Relaxed structures from a DFT study of an adlayer of CH3 on Si-terminated NiSi2(111)

They can include metastable forms and reference structures, such as a clean host or a free molecule. Learned potentials proposed many of the starting structures, and made any amorphous part.

A slab (C11H33Ni36Si72), relaxed in rev-vdW-DF2 with the first 54 atoms held:
152
Lattice="11.5344 0 0 -5.7672 9.9891 0 0 0 27.5" pbc="T T F"
Si 0 2.22 6
Si 3.845 2.22 6
Si 7.69 2.22 6
Si -1.922 5.55 6
Si 1.922 5.55 6
Si 5.767 5.55 6
Si -3.845 8.879 6
Si 0 8.879 6
Si 3.845 8.879 6
Ni 1.922 1.11 6.785
Ni 5.767 1.11 6.785
Ni 9.612 1.11 6.785
Ni 0 4.44 6.785
Ni 3.845 4.44 6.785
Ni 7.69 4.44 6.785
Ni -1.922 7.769 6.785
Ni 1.922 7.769 6.785
Ni 5.767 7.769 6.785
Si 0 0 7.57
Si 3.845 0 7.57
Si 7.69 0 7.57
Si -1.922 3.33 7.57
Si 1.922 3.33 7.57
Si 5.767 3.33 7.57
Si -3.845 6.659 7.57
Si 0 6.659 7.57
Si 3.845 6.659 7.57
Si 1.922 1.11 9.139
Si 5.767 1.11 9.139
Si 9.612 1.11 9.139
Si 0 4.44 9.139
Si 3.845 4.44 9.139
Si 7.69 4.44 9.139
Si -1.922 7.769 9.139
Si 1.922 7.769 9.139
Si 5.767 7.769 9.139
Ni 0 0 9.924
Ni 3.845 0 9.924
Ni 7.69 0 9.924
Ni -1.922 3.33 9.924
Ni 1.922 3.33 9.924
Ni 5.767 3.33 9.924
Ni -3.845 6.659 9.924
Ni 0 6.659 9.924
Ni 3.845 6.659 9.924
Si 0 2.22 10.709
Si 3.845 2.22 10.709
Si 7.69 2.22 10.709
Si -1.922 5.55 10.709
Si 1.922 5.55 10.709
Si 5.767 5.55 10.709
Si -3.845 8.879 10.709
Si 0 8.879 10.709
Si 3.845 8.879 10.709
Si -1.883 3.321 12.29
Si 1.973 3.308 12.3
Si 5.814 3.319 12.291
Si 0.024 6.638 12.282
Si 3.855 6.64 12.286
Si -3.814 6.656 12.297
Si -5.746 9.982 12.303
Si -1.881 9.974 12.288
Si 1.939 9.972 12.278
Ni 7.733 2.202 13.031
Ni -1.901 5.538 13.005
Ni 1.931 5.532 13.046
Ni 5.797 5.538 13.045
Ni 0.026 8.844 13.024
Ni -3.79 8.873 13.05
Ni 3.846 8.854 13.02
Ni 0.035 2.229 13.053
Ni 3.934 2.191 13.078
Si 5.849 1.042 13.85
Si 1.963 1.108 13.756
Si 9.643 1.107 13.82
Si 3.859 4.439 13.751
Si 7.725 4.414 13.818
Si 5.807 7.767 13.774
Si 0.013 4.45 13.879
Si -1.865 7.754 13.88
Si 1.92 7.75 13.862
Si -1.905 5.554 15.401
Si 3.937 8.911 15.394
Si 3.869 2.229 15.534
Si 7.745 2.205 15.493
Si 0.017 2.264 15.522
Si 1.915 5.609 15.53
Si 5.815 5.573 15.492
Si 0.069 8.848 15.503
Si -3.789 8.865 15.508
Ni 1.955 1.13 15.979
Ni 3.866 4.442 15.967
Ni 5.799 7.806 16.016
Ni 5.757 1.137 16.083
Ni 9.672 1.085 16.076
Ni 7.749 4.47 16.062
Ni -1.885 7.7 16.144
Ni 2.094 7.871 16.13
Ni -0.04 4.503 16.159
Si 0.079 0.029 16.909
Si 1.931 3.368 16.877
Si 5.799 3.396 16.859
Si 3.934 6.637 16.891
Si -1.935 9.955 16.888
Si 9.61 3.308 16.988
Si -3.837 6.668 16.968
Si 2.671 9.719 17.529
Si -0.696 6.26 17.672
H 6.136 0.971 17.958
H 1.512 7.542 18.067
C 6.993 0.492 18.48
C 0.705 7.064 18.649
C 3.915 6.158 18.745
C 0.469 0.327 18.764
H 1.432 0.834 18.825
C 1.907 3.374 18.782
C 5.801 3.461 18.762
H 3.791 5.076 18.806
C 7.27 6.95 18.816
C -1.958 9.939 18.795
C 9.554 2.883 18.86
H 6.337 7.517 18.851
H 9.443 1.802 18.958
H 7.412 1.254 19.149
H 0.998 2.875 19.136
H 1.886 4.408 19.144
H 5.749 4.503 19.09
H 4.425 8.564 19.075
H -2.894 9.494 19.147
H 0.802 9.692 19.111
H -0.287 0.979 19.209
H 3.908 0.954 19.232
H 2.777 2.865 19.221
H 4.955 2.913 19.202
H 6.729 3.034 19.152
C 3.505 9.142 19.157
H -1.135 9.317 19.163
H -2.524 5.271 19.269
C -1.568 5.786 19.31
H 1.15 6.282 19.281
H 4.843 6.429 19.256
H 3.089 6.63 19.277
H -3.484 7.538 19.309
H 0.27 7.816 19.323
H -1.05 3.183 19.356
H 8.72 3.367 19.381
H 7.139 6.015 19.374
H -5.245 9.398 19.358
H 2.761 8.54 19.7
H 9.475 0.032 19.788
H -0.861 5.17 19.886
H -1.701 6.723 19.873

A slab (C12H36Ni36Si72), relaxed in rev-vdW-DF2 with the first 54 atoms held:
156
Lattice="11.5344 0 0 -5.7672 9.9891 0 0 0 27.5" pbc="T T F"
Si 0 2.22 6
Si 3.845 2.22 6
Si 7.69 2.22 6
Si -1.922 5.55 6
Si 1.922 5.55 6
Si 5.767 5.55 6
Si -3.845 8.879 6
Si 0 8.879 6
Si 3.845 8.879 6
Ni 1.922 1.11 6.785
Ni 5.767 1.11 6.785
Ni 9.612 1.11 6.785
Ni 0 4.44 6.785
Ni 3.845 4.44 6.785
Ni 7.69 4.44 6.785
Ni -1.922 7.769 6.785
Ni 1.922 7.769 6.785
Ni 5.767 7.769 6.785
Si 0 0 7.57
Si 3.845 0 7.57
Si 7.69 0 7.57
Si -1.922 3.33 7.57
Si 1.922 3.33 7.57
Si 5.767 3.33 7.57
Si -3.845 6.659 7.57
Si 0 6.659 7.57
Si 3.845 6.659 7.57
Si 1.922 1.11 9.139
Si 5.767 1.11 9.139
Si 9.612 1.11 9.139
Si 0 4.44 9.139
Si 3.845 4.44 9.139
Si 7.69 4.44 9.139
Si -1.922 7.769 9.139
Si 1.922 7.769 9.139
Si 5.767 7.769 9.139
Ni 0 0 9.924
Ni 3.845 0 9.924
Ni 7.69 0 9.924
Ni -1.922 3.33 9.924
Ni 1.922 3.33 9.924
Ni 5.767 3.33 9.924
Ni -3.845 6.659 9.924
Ni 0 6.659 9.924
Ni 3.845 6.659 9.924
Si 0 2.22 10.709
Si 3.845 2.22 10.709
Si 7.69 2.22 10.709
Si -1.922 5.55 10.709
Si 1.922 5.55 10.709
Si 5.767 5.55 10.709
Si -3.845 8.879 10.709
Si 0 8.879 10.709
Si 3.845 8.879 10.709
Si -1.887 3.314 12.285
Si 1.954 3.306 12.285
Si 5.804 3.309 12.3
Si -3.814 6.636 12.285
Si 0.036 6.638 12.3
Si 3.88 6.644 12.285
Si -5.731 9.968 12.3
Si -1.887 9.974 12.285
Si 1.953 9.966 12.285
Ni 0.037 2.206 13.04
Ni 3.875 2.195 13.04
Ni 7.749 2.185 13.032
Ni -1.892 5.524 13.04
Ni 1.982 5.515 13.032
Ni 5.804 5.536 13.04
Ni -3.785 8.845 13.032
Ni 0.037 8.865 13.04
Ni 3.875 8.854 13.04
Si 1.953 1.1 13.828
Si 5.791 1.088 13.828
Si 9.676 1.073 13.848
Si 0.024 4.418 13.828
Si 3.909 4.403 13.849
Si 7.72 4.43 13.828
Si -1.858 7.732 13.849
Si 5.791 7.748 13.828
Si 1.953 7.759 13.828
Si 7.676 2.227 15.399
Si 1.909 5.556 15.399
Si -3.858 8.887 15.399
Si -0.009 2.212 15.505
Si 3.847 2.231 15.505
Si 5.758 5.543 15.505
Si -1.921 5.56 15.505
Si -0.01 8.871 15.505
Si 3.846 8.891 15.505
Ni 1.895 1.047 16.073
Ni 5.808 1.166 16.073
Ni 9.521 1.162 16.111
Ni 7.66 4.376 16.073
Ni 0.04 4.495 16.073
Ni 3.755 4.492 16.111
Ni 1.893 7.705 16.073
Ni -2.014 7.82 16.112
Ni 5.807 7.827 16.073
Si 3.857 0.081 16.928
Si 1.857 3.278 16.928
Si -1.911 3.413 16.928
Si 7.622 6.607 16.927
Si 3.857 6.743 16.928
Si 1.857 9.937 16.928
Si 6.408 2.958 17.544
Si 0.64 6.287 17.544
Si -5.124 9.621 17.544
H 9.93 0.929 18.012
H 4.162 4.259 18.012
H -1.609 7.582 18.012
C 10.78 0.443 18.533
C 5.007 3.762 18.533
C -0.759 7.095 18.532
C 4.205 0.356 18.796
C 1.789 2.841 18.796
C -1.57 3.693 18.795
C 7.549 6.172 18.795
C 4.201 7.021 18.796
C 1.793 9.498 18.796
H 5.17 0.861 18.853
H 1.843 1.753 18.855
H -0.606 4.198 18.856
H 7.578 5.083 18.855
H 5.152 7.55 18.854
H 1.82 8.409 18.852
H 8.23 1.899 19.089
H 2.471 5.243 19.089
H -3.301 8.563 19.088
H 3.459 1.011 19.248
H -0.289 1.205 19.172
C 7.294 2.447 19.17
H 4.576 2.977 19.167
H 0.842 3.151 19.241
H -2.318 4.352 19.239
H 5.47 4.513 19.187
C 1.526 5.777 19.17
H -1.181 6.315 19.18
H 6.612 6.504 19.244
H -0.295 7.856 19.174
C -4.239 9.109 19.17
H 4.591 9.654 19.183
H 3.439 7.656 19.252
H 0.86 9.831 19.253
H -1.527 2.776 19.39
H 2.602 3.267 19.39
H 4.272 6.1 19.381
H -3.16 6.579 19.386
H -1.514 9.425 19.386
H 2.623 9.902 19.381
H 1.708 0.029 19.761
H 6.592 1.844 19.764
H 7.476 3.356 19.76
H 0.831 5.161 19.759
H 1.694 6.685 19.766
H 6.595 8.504 19.763

A slab (C12H36Ni36Si72), relaxed in rev-vdW-DF2 with the first 54 atoms held:
156
Lattice="11.5344 0 0 -5.7672 9.9891 0 0 0 27.5" pbc="T T F"
Si 0 2.22 6
Si 3.845 2.22 6
Si 7.69 2.22 6
Si -1.922 5.55 6
Si 1.922 5.55 6
Si 5.767 5.55 6
Si -3.845 8.879 6
Si 0 8.879 6
Si 3.845 8.879 6
Ni 1.922 1.11 6.785
Ni 5.767 1.11 6.785
Ni 9.612 1.11 6.785
Ni 0 4.44 6.785
Ni 3.845 4.44 6.785
Ni 7.69 4.44 6.785
Ni -1.922 7.769 6.785
Ni 1.922 7.769 6.785
Ni 5.767 7.769 6.785
Si 0 0 7.57
Si 3.845 0 7.57
Si 7.69 0 7.57
Si -1.922 3.33 7.57
Si 1.922 3.33 7.57
Si 5.767 3.33 7.57
Si -3.845 6.659 7.57
Si 0 6.659 7.57
Si 3.845 6.659 7.57
Si 1.922 1.11 9.139
Si 5.767 1.11 9.139
Si 9.612 1.11 9.139
Si 0 4.44 9.139
Si 3.845 4.44 9.139
Si 7.69 4.44 9.139
Si -1.922 7.769 9.139
Si 1.922 7.769 9.139
Si 5.767 7.769 9.139
Ni 0 0 9.924
Ni 3.845 0 9.924
Ni 7.69 0 9.924
Ni -1.922 3.33 9.924
Ni 1.922 3.33 9.924
Ni 5.767 3.33 9.924
Ni -3.845 6.659 9.924
Ni 0 6.659 9.924
Ni 3.845 6.659 9.924
Si 0 2.22 10.709
Si 3.845 2.22 10.709
Si 7.69 2.22 10.709
Si -1.922 5.55 10.709
Si 1.922 5.55 10.709
Si 5.767 5.55 10.709
Si -3.845 8.879 10.709
Si 0 8.879 10.709
Si 3.845 8.879 10.709
Si -1.872 3.305 12.27
Si 1.965 3.316 12.29
Si 5.824 3.3 12.281
Si -3.802 6.637 12.291
Si 0.01 6.632 12.275
Si 3.858 6.642 12.298
Si 1.931 9.949 12.268
Si -5.75 9.98 12.306
Si -1.89 9.963 12.283
Ni 0.045 2.228 13.045
Ni 7.757 2.169 13.015
Ni -1.892 5.507 13.022
Ni -3.786 8.849 13.045
Ni 0.003 8.835 13.037
Ni 3.933 2.185 13.057
Ni 1.909 5.54 13.067
Ni 5.821 5.509 13.06
Ni 3.836 8.874 13.052
Si 1.964 1.089 13.743
Si 3.852 4.426 13.711
Si 5.799 7.762 13.739
Si 5.864 1.046 13.829
Si 7.75 4.364 13.823
Si 9.659 1.129 13.912
Si -1.865 7.705 13.907
Si 1.903 7.763 13.88
Si -0.001 4.442 13.968
Si 7.74 2.18 15.435
Si -1.936 5.457 15.436
Si 3.913 8.97 15.444
Si 0.065 2.248 15.46
Si 3.843 2.241 15.481
Si 1.83 5.628 15.547
Si 5.729 5.588 15.473
Si -3.776 8.85 15.481
Si 0.025 8.832 15.511
Ni 3.776 4.473 15.916
Ni 1.97 1.104 15.972
Ni 5.716 1.116 16.041
Ni 7.594 4.463 16.049
Ni 5.777 7.824 15.97
Ni 9.754 1.164 16.222
Ni -1.903 7.642 16.166
Ni 2.065 7.916 16.154
Ni -0.07 4.422 16.302
Si 5.635 3.374 16.808
Si 3.904 6.666 16.83
Si 0.125 0 16.899
Si 1.952 3.333 16.89
Si 7.623 6.697 16.907
Si -1.937 9.917 16.895
Si 2.711 9.813 17.598
Si -1.253 2.983 17.74
Si -0.718 6.27 17.746
H 8.111 4.387 17.834
H 6.156 1.019 17.92
H 1.54 7.564 17.974
H 7.909 2.622 18.106
C 8.554 3.474 18.301
C 6.95 0.487 18.484
C 0.8 7.017 18.595
C 5.485 3.306 18.716
C 3.852 6.239 18.68
C -5.158 9.952 18.737
C 2.198 3.286 18.782
H 3.249 5.338 18.781
C 7.214 6.685 18.78
C -1.945 9.801 18.8
H 1.441 0.652 18.884
H 6.244 7.17 18.907
H 0.71 9.607 18.947
H 4.835 2.466 18.986
H 3.218 3.551 19.048
H -4.82 8.953 19.013
H 5.052 4.227 19.108
H 4.85 6.036 19.069
H 1.338 6.199 19.093
H -2.812 9.211 19.11
H -1.053 9.265 19.137
H 2.022 2.282 19.179
H 6.441 3.153 19.216
H 7.143 5.67 19.191
H 3.783 0.784 19.313
H 7.267 1.154 19.301
H 1.506 3.979 19.274
H 3.396 7.007 19.297
H 4.37 8.668 19.277
C 3.45 9.249 19.273
H 11.336 0.246 19.401
H 8.521 3.675 19.383
H -3.578 7.239 19.361
H 0.462 7.709 19.383
C -0.702 2.631 19.546
C -1.461 5.978 19.506
H -2.364 5.395 19.653
H 0.248 2.162 19.772
H 2.669 8.688 19.808
H 9.386 0.181 19.851
H -1.638 6.986 19.916
H 10.03 2.023 19.993
H -0.732 3.603 20.059
H -0.657 5.54 20.118

A slab (C12H36Ni36Si72), relaxed in rev-vdW-DF2 with the first 54 atoms held:
156
Lattice="11.5344 0 0 -5.7672 9.9891 0 0 0 27.5" pbc="T T F"
Si 0 2.22 6
Si 3.845 2.22 6
Si 7.69 2.22 6
Si -1.922 5.55 6
Si 1.922 5.55 6
Si 5.767 5.55 6
Si -3.845 8.879 6
Si 0 8.879 6
Si 3.845 8.879 6
Ni 1.922 1.11 6.785
Ni 5.767 1.11 6.785
Ni 9.612 1.11 6.785
Ni 0 4.44 6.785
Ni 3.845 4.44 6.785
Ni 7.69 4.44 6.785
Ni -1.922 7.769 6.785
Ni 1.922 7.769 6.785
Ni 5.767 7.769 6.785
Si 0 0 7.57
Si 3.845 0 7.57
Si 7.69 0 7.57
Si -1.922 3.33 7.57
Si 1.922 3.33 7.57
Si 5.767 3.33 7.57
Si -3.845 6.659 7.57
Si 0 6.659 7.57
Si 3.845 6.659 7.57
Si 1.922 1.11 9.139
Si 5.767 1.11 9.139
Si 9.612 1.11 9.139
Si 0 4.44 9.139
Si 3.845 4.44 9.139
Si 7.69 4.44 9.139
Si -1.922 7.769 9.139
Si 1.922 7.769 9.139
Si 5.767 7.769 9.139
Ni 0 0 9.924
Ni 3.845 0 9.924
Ni 7.69 0 9.924
Ni -1.922 3.33 9.924
Ni 1.922 3.33 9.924
Ni 5.767 3.33 9.924
Ni -3.845 6.659 9.924
Ni 0 6.659 9.924
Ni 3.845 6.659 9.924
Si 0 2.22 10.709
Si 3.845 2.22 10.709
Si 7.69 2.22 10.709
Si -1.922 5.55 10.709
Si 1.922 5.55 10.709
Si 5.767 5.55 10.709
Si -3.845 8.879 10.709
Si 0 8.879 10.709
Si 3.845 8.879 10.709
Si -1.872 3.308 12.271
Si 1.965 3.313 12.291
Si 5.823 3.302 12.28
Si -3.802 6.642 12.29
Si 0.009 6.63 12.276
Si 3.855 6.639 12.298
Si 1.934 9.95 12.267
Si -5.746 9.981 12.305
Si -1.885 9.965 12.284
Ni 0.043 2.227 13.047
Ni 7.757 2.171 13.014
Ni -1.896 5.513 13.023
Ni 0.01 8.834 13.035
Ni -3.78 8.856 13.048
Ni 3.839 8.872 13.043
Ni 3.935 2.187 13.06
Ni 1.905 5.533 13.069
Ni 5.82 5.511 13.058
Si 3.852 4.429 13.718
Si 5.805 7.764 13.732
Si 5.866 1.045 13.823
Si 1.966 1.095 13.752
Si 7.749 4.365 13.821
Si 9.657 1.127 13.907
Si -1.859 7.712 13.91
Si 1.909 7.758 13.875
Si -0.01 4.441 13.97
Si 7.737 2.181 15.437
Si -1.948 5.468 15.437
Si 3.919 8.96 15.426
Si 0.056 2.245 15.466
Si 3.845 2.245 15.488
Si 5.727 5.593 15.468
Si 0.043 8.825 15.512
Si -3.762 8.867 15.485
Si 1.82 5.609 15.555
Ni 3.776 4.476 15.925
Ni 1.972 1.124 15.985
Ni 5.718 1.11 16.032
Ni 7.586 4.467 16.045
Ni 5.794 7.836 15.96
Ni 2.086 7.884 16.148
Ni 9.741 1.153 16.217
Ni -1.892 7.655 16.17
Ni -0.106 4.411 16.302
Si 5.638 3.358 16.809
Si 3.936 6.669 16.846
Si 0.121 0.009 16.89
Si 1.938 3.358 16.9
Si 7.635 6.702 16.894
Si -1.929 9.928 16.909
Si 2.744 9.757 17.588
Si -1.321 2.963 17.742
Si -0.737 6.259 17.75
H 6.184 0.916 17.893
H 8.047 4.368 17.863
H 1.565 7.47 17.988
H 7.827 2.608 18.142
C 8.486 3.453 18.328
C 6.971 0.385 18.464
C 0.797 6.961 18.605
C 0.652 0.019 18.716
C 5.519 3.297 18.722
C 4.053 6.263 18.699
H 1.398 0.805 18.847
C 2.136 3.47 18.797
H 4.579 5.316 18.792
C 7.271 6.746 18.769
C -1.878 9.905 18.819
H 6.294 7.209 18.902
H -4.651 9.048 18.946
H 0.733 9.495 18.907
H 4.472 3.221 19.023
H 2.932 4.175 19.038
H 6.039 2.438 19.146
H 1.277 6.107 19.102
H 3.056 6.159 19.129
H -1.076 9.236 19.146
H 1.212 3.856 19.233
H 5.958 4.191 19.18
H 7.235 5.753 19.231
H 4.458 8.718 19.249
H -2.812 9.51 19.223
H 4.067 0.912 19.25
H 7.287 1.036 19.294
H 2.373 2.504 19.264
H 4.584 6.993 19.305
H -3.515 7.343 19.298
C 3.472 9.168 19.253
H 11.375 0.187 19.418
H 8.461 3.652 19.411
H 0.484 7.659 19.398
C -0.755 2.578 19.538
C -1.468 5.943 19.511
H 0.223 2.157 19.745
H -2.376 5.368 19.653
H 2.764 8.464 19.713
H 9.276 0.07 19.899
H -1.628 6.943 19.948
H 10.014 1.902 19.95
H -0.848 3.522 20.093
H -0.664 5.479 20.102

A slab (C12H36Ni36Si72), relaxed in rev-vdW-DF2 with the first 54 atoms held:
156
Lattice="11.5344 0 0 -5.7672 9.9891 0 0 0 27.5" pbc="T T F"
Si 0 2.22 6
Si 3.845 2.22 6
Si 7.69 2.22 6
Si -1.922 5.55 6
Si 1.922 5.55 6
Si 5.767 5.55 6
Si -3.845 8.879 6
Si 0 8.879 6
Si 3.845 8.879 6
Ni 1.922 1.11 6.785
Ni 5.767 1.11 6.785
Ni 9.612 1.11 6.785
Ni 0 4.44 6.785
Ni 3.845 4.44 6.785
Ni 7.69 4.44 6.785
Ni -1.922 7.769 6.785
Ni 1.922 7.769 6.785
Ni 5.767 7.769 6.785
Si 0 0 7.57
Si 3.845 0 7.57
Si 7.69 0 7.57
Si -1.922 3.33 7.57
Si 1.922 3.33 7.57
Si 5.767 3.33 7.57
Si -3.845 6.659 7.57
Si 0 6.659 7.57
Si 3.845 6.659 7.57
Si 1.922 1.11 9.139
Si 5.767 1.11 9.139
Si 9.612 1.11 9.139
Si 0 4.44 9.139
Si 3.845 4.44 9.139
Si 7.69 4.44 9.139
Si -1.922 7.769 9.139
Si 1.922 7.769 9.139
Si 5.767 7.769 9.139
Ni 0 0 9.924
Ni 3.845 0 9.924
Ni 7.69 0 9.924
Ni -1.922 3.33 9.924
Ni 1.922 3.33 9.924
Ni 5.767 3.33 9.924
Ni -3.845 6.659 9.924
Ni 0 6.659 9.924
Ni 3.845 6.659 9.924
Si 0 2.22 10.709
Si 3.845 2.22 10.709
Si 7.69 2.22 10.709
Si -1.922 5.55 10.709
Si 1.922 5.55 10.709
Si 5.767 5.55 10.709
Si -3.845 8.879 10.709
Si 0 8.879 10.709
Si 3.845 8.879 10.709
Si 3.876 0.003 12.279
Si -1.891 3.333 12.279
Si 1.936 3.301 12.279
Si 5.816 3.302 12.279
Si 0.049 6.631 12.279
Si 7.703 6.631 12.279
Si 3.876 6.662 12.279
Si -5.718 9.961 12.279
Si 1.936 9.96 12.279
Ni -0.011 2.173 13.059
Ni 7.766 2.176 13.06
Ni 3.88 2.253 13.059
Ni 1.998 5.506 13.06
Ni 5.757 5.503 13.059
Ni -1.887 5.582 13.059
Ni -3.769 8.835 13.06
Ni -0.011 8.832 13.059
Ni 3.88 8.912 13.058
Si 1.958 1.091 13.715
Si 5.802 1.088 13.715
Si 0.034 4.418 13.715
Si 7.726 4.421 13.715
Si 5.802 7.748 13.715
Si 1.958 7.75 13.715
Si 9.651 1.088 13.978
Si 3.883 4.418 13.978
Si -1.884 7.747 13.978
Si 0.02 2.168 15.468
Si 3.9 2.229 15.468
Si 7.777 2.17 15.472
Si 2.01 5.499 15.472
Si 5.788 5.497 15.468
Si -1.867 5.558 15.468
Si -3.758 8.829 15.472
Si 0.02 8.827 15.468
Si 3.9 8.888 15.468
Ni 1.978 1.079 15.938
Ni 5.823 1.077 15.938
Ni 0.055 4.407 15.938
Ni 7.746 4.408 15.938
Ni 1.979 7.738 15.938
Ni 5.823 7.737 15.938
Ni 9.666 1.079 16.423
Ni 3.899 4.409 16.423
Ni -1.868 7.738 16.423
Si 3.901 0.087 16.879
Si 1.875 3.238 16.879
Si 5.925 3.239 16.878
Si -1.866 3.417 16.879
Si 0.158 6.569 16.878
Si 7.643 6.568 16.879
Si 3.901 6.746 16.879
Si -5.61 9.898 16.878
Si 1.875 9.898 16.879
C 9.662 1.081 18.477
C 3.895 4.411 18.477
C -1.872 7.741 18.477
H 3.896 1.728 18.649
H 0.451 2.421 18.648
H -1.871 5.058 18.649
H 6.218 5.751 18.648
H 3.896 8.388 18.649
H 0.451 9.081 18.648
C 3.895 0.638 18.701
H 7.339 2.423 18.654
C 1.395 2.967 18.701
C 6.395 2.968 18.702
C -1.872 3.968 18.701
H 1.572 5.752 18.654
C 0.627 6.298 18.702
C 7.162 6.297 18.701
C 3.895 7.298 18.701
H -4.195 9.082 18.654
C -5.14 9.627 18.702
C 1.395 9.627 18.701
H 9.662 0.071 18.886
H 8.787 1.586 18.885
H 10.537 1.586 18.886
H 3.895 3.401 18.886
H 3.02 4.916 18.885
H 4.77 4.916 18.886
H -1.872 6.73 18.885
H -2.747 8.246 18.885
H -0.997 8.245 18.886
H 3.006 0.323 19.254
H 4.781 0.322 19.259
H 0.797 0.566 19.256
H 6.99 0.566 19.254
H 2.112 2.358 19.259
H 5.676 2.358 19.256
H -0.986 3.651 19.259
H 8.773 3.653 19.254
H 1.223 3.895 19.254
H 6.564 3.895 19.256
H -0.091 5.688 19.257
H 7.879 5.687 19.258
H 3.006 6.983 19.254
H 4.782 6.981 19.259
H 0.797 7.225 19.256
H 6.99 7.225 19.254
H 2.112 9.017 19.259
H 5.676 9.017 19.256
